Relaxed surfaces of GeCl3 (R-3c)

Miller indices refer to the conventional cell with roughly a = 6.2 Å, c = 16.8 Å. A slab's termination, or an adsorbate's site, needn't be the most stable one. Unless it was free, the lattice is the bulk crystal's, which may come from another functional.

A (11-20) slab (48 Cl and 16 Ge atoms), relaxed in r2SCAN+rVV10 with the first 24 atoms held:
64
Lattice="9.0978 0 0 -1.4349 13.2867 0 0 0 26.2486" pbc="T T F"
Cl 3.756 1.175 11.129
Cl 0.075 5.469 11.129
Cl 3.039 7.818 11.129
Cl -0.642 12.112 11.129
Cl 0.434 2.147 12.033
Cl 3.398 4.496 12.033
Cl -0.284 8.79 12.033
Cl 2.68 11.14 12.033
Cl 6.823 0 12.221
Cl 6.106 6.643 12.221
Ge 0 0 13.124
Ge 4.549 0 13.124
Ge -0.717 6.643 13.124
Ge 3.831 6.643 13.124
Cl 2.274 0 14.028
Cl 1.557 6.643 14.028
Cl 4.983 2.147 14.216
Cl 7.947 4.496 14.216
Cl 4.265 8.79 14.216
Cl 7.229 11.14 14.216
Cl 8.305 1.175 15.12
Cl 4.624 5.469 15.12
Cl 7.588 7.818 15.12
Cl 3.907 12.112 15.12
Ge 0.102 0.049 7.27
Ge 3.729 6.595 7.27
Cl 2.19 0.08 7.825
Cl 1.641 6.563 7.825
Cl 4.882 2.336 8.241
Cl 8.047 4.307 8.241
Cl 4.264 8.808 8.158
Cl 7.23 11.122 8.158
Cl 7.617 7.998 9.026
Cl 3.877 11.932 9.026
Cl 8.208 1.164 9.229
Cl 1.916 3.322 9.219
Cl 4.722 5.479 9.229
Cl 1.198 9.965 9.175
Ge 4.229 3.289 10.088
Ge 8.7 3.354 10.088
Ge 8.004 9.866 10.078
Ge 3.491 10.064 10.078
Cl 6.465 3.322 11.119
Cl 5.747 9.965 11.066
Cl 1.916 3.322 15.13
Cl 1.198 9.965 15.183
Ge -0.32 3.289 16.161
Ge 4.151 3.354 16.161
Ge 3.455 9.866 16.171
Ge -1.058 10.064 16.171
Cl 3.659 1.164 17.019
Cl 6.465 3.322 17.03
Cl 0.173 5.479 17.019
Cl 5.747 9.965 17.073
Cl 3.068 7.998 17.222
Cl -0.672 11.932 17.222
Cl 0.333 2.336 18.008
Cl 3.498 4.307 18.008
Cl -0.285 8.808 18.091
Cl 2.681 11.122 18.091
Cl 6.739 0.08 18.423
Cl 6.19 6.563 18.423
Ge 4.651 0.049 18.979
Ge 8.278 6.595 18.979

A (11-20) slab (24 Cl and 8 Ge atoms), relaxed in r2SCAN+rVV10 with the first 12 atoms held:
32
Lattice="6.682 0 0 0.9768 9.0452 0 0 0 27.1522" pbc="T T F"
Cl 3.585 2.261 11.129
Ge 3.341 0 12.033
Ge 3.829 4.523 12.033
Cl 4.074 6.784 12.936
Cl 1.253 0.662 13.124
Cl 5.917 3.861 13.124
Cl 4.594 0.662 14.028
Cl 2.576 3.861 14.028
Cl 0.733 6.784 14.216
Ge 0 0 15.12
Ge 0.488 4.523 15.12
Cl 0.244 2.261 16.023
Cl 6.779 2.435 6.032
Cl 1.021 8.398 7.549
Cl 3.949 1.417 7.722
Ge 6.047 1.353 7.705
Ge 7.15 5.086 8.732
Cl 4.981 5.356 9.144
Cl 6.894 2.281 9.436
Cl 3.065 8.512 10.303
Cl 1.244 5.404 10.78
Cl 6.235 8.512 11.093
Cl 5.253 5.055 16.059
Cl 3.563 8.164 16.372
Cl 1.741 5.056 16.849
Cl 3.618 2.241 17.716
Cl 6.507 8.212 18.008
Ge 4.338 8.482 18.42
Cl 6.563 3.106 19.43
Ge 4.464 3.17 19.447
Cl 3.785 5.17 19.603
Cl 3.732 2.088 21.12

A (01-12) slab (18 Cl and 6 Ge atoms), relaxed in r2SCAN+rVV10 with the first 10 atoms held:
24
Lattice="6.1743 0 0 0 6.682 0 0 0 27.4679" pbc="T T F"
Ge 0 0.488 11.473
Ge 3.087 3.829 11.473
Cl 1.995 1.741 12.135
Cl 1.092 5.082 12.135
Cl 5.271 0.733 13.734
Cl 3.991 4.074 13.734
Cl 1.092 3.065 15.333
Cl 1.995 6.406 15.333
Ge 0 0.977 15.995
Ge 3.087 4.318 15.995
Ge 5.798 6.267 7.116
Cl 3.807 0.483 7.271
Cl 5.418 4.15 7.493
Cl 0.613 0.374 9.139
Cl 2.231 3.599 9.477
Cl 5.017 2.772 10.914
Cl 4.004 5.868 10.874
Cl 4.004 2.279 16.594
Cl 5.017 5.376 16.554
Cl 2.231 4.549 17.991
Cl 0.613 1.091 18.329
Cl 5.418 3.997 19.975
Cl 3.807 0.982 20.197
Ge 5.798 1.881 20.352
